Relaxed point defects in Mg2Ga2SeS4 (P-3m1)

Each is one defect in a periodic cell, named by the atoms that it adds and removes. Nearby atoms may have rearranged, and its site needn't be the most stable one. Unless it was free, the lattice is the bulk crystal's, which may come from another functional.

Ge in place of one Ga atom (Ga13GeMg14S28Se7, charge -1), relaxed in r2SCAN+rVV10:
63
Lattice="7.468 6.4674 0 -1.867 9.7012 0 0 0 15.3434" pbc="T T T"
Se -0.001 0.016 0.016
Se 1.866 3.236 0.025
Se 0.004 6.471 0.033
Se 3.739 6.482 0.029
Se 1.863 9.71 0.031
Se 5.604 9.705 0.02
Se 3.737 12.944 0.033
Mg 0.002 2.159 1.637
Mg 1.87 5.398 1.625
Mg 5.604 5.404 1.626
Mg 0.006 8.63 1.624
Mg 3.735 8.625 1.627
Mg 1.865 11.857 1.629
Mg 5.611 11.858 1.626
S 3.739 4.317 2.948
S 3.739 10.783 2.949
S 5.604 14.016 2.946
S 0.007 4.311 2.969
S 1.869 7.549 2.961
S 5.604 7.552 2.975
S 0 10.78 2.974
Ga 3.734 4.311 5.13
Ga 1.871 7.543 5.145
Ga 3.746 10.778 5.132
Ga 5.608 14.013 5.128
Ga 0.007 4.31 5.156
Ga 5.601 7.55 5.162
Ga 0.015 10.773 5.161
S 0.004 2.156 6.131
S 1.874 5.392 6.114
S 5.6 5.381 6.095
S -0.003 8.613 6.11
S 3.723 8.637 6.115
S 1.883 11.864 6.102
S 5.599 11.865 6.106
S 0.409 10.566 9.138
S 0.007 4.563 9.21
S 5.207 7.368 9.151
S 3.696 4.197 9.305
S 1.82 7.494 9.297
S 3.863 10.777 9.302
S 5.552 14.082 9.32
Ge 0.005 2.062 9.977
Ga 1.868 5.37 10.244
Ga 5.48 5.381 10.231
Ga 0.02 8.602 10.235
Ga 3.659 8.605 10.232
Ga 1.96 11.763 10.251
Ga 5.651 11.918 10.257
S -0.008 2.186 12.33
S 1.878 5.399 12.441
S 5.588 5.402 12.429
S -0.008 8.634 12.434
S 3.713 8.641 12.431
S 1.878 11.863 12.444
S 5.608 11.884 12.452
Mg 0.005 4.296 13.698
Mg 3.74 4.325 13.731
Mg 1.862 7.558 13.728
Mg 5.623 7.578 13.675
Mg -0.036 10.811 13.68
Mg 3.731 10.789 13.729
Mg 5.599 14.028 13.727
